Relaxed crystal structures

Hf2Co2Ni5 (C2/m), relaxed in r2SCAN:
{"group": "C2/m", "cell": {"a": 4.6, "b": 8.156, "c": 6.283, "beta": 106.4}, "sites": [["Hf", "4i", 0.3911, 0, 0.7295], ["Co", "4e", 0.25, 0.25, 0], ["Ni", "2a", 0, 0, 0], ["Ni", "8j", 0.1339, 0.1645, 0.3462]]}

Fe7Ni5 (P4/mmm), relaxed in r2SCAN:
{"group": "P4/mmm", "cell": {"a": 2.506, "c": 21.586}, "sites": [["Fe", "1a", 0, 0, 0], ["Fe", "2h", 0.5, 0.5, 0.09], ["Fe", "2h", 0.5, 0.5, 0.2537], ["Fe", "2h", 0.5, 0.5, 0.418], ["Ni", "2g", 0, 0, 0.1717], ["Ni", "2g", 0, 0, 0.3359], ["Ni", "1b", 0, 0, 0.5]]}

Ni6AlGe (Fm-3m), relaxed in r2SCAN:
{"group": "Fm-3m", "cell": {"a": 7.059}, "sites": [["Al", "4a", 0, 0, 0], ["Ge", "4b", 0.5, 0.5, 0.5], ["Ni", "24d", 0, 0.25, 0.25]]}
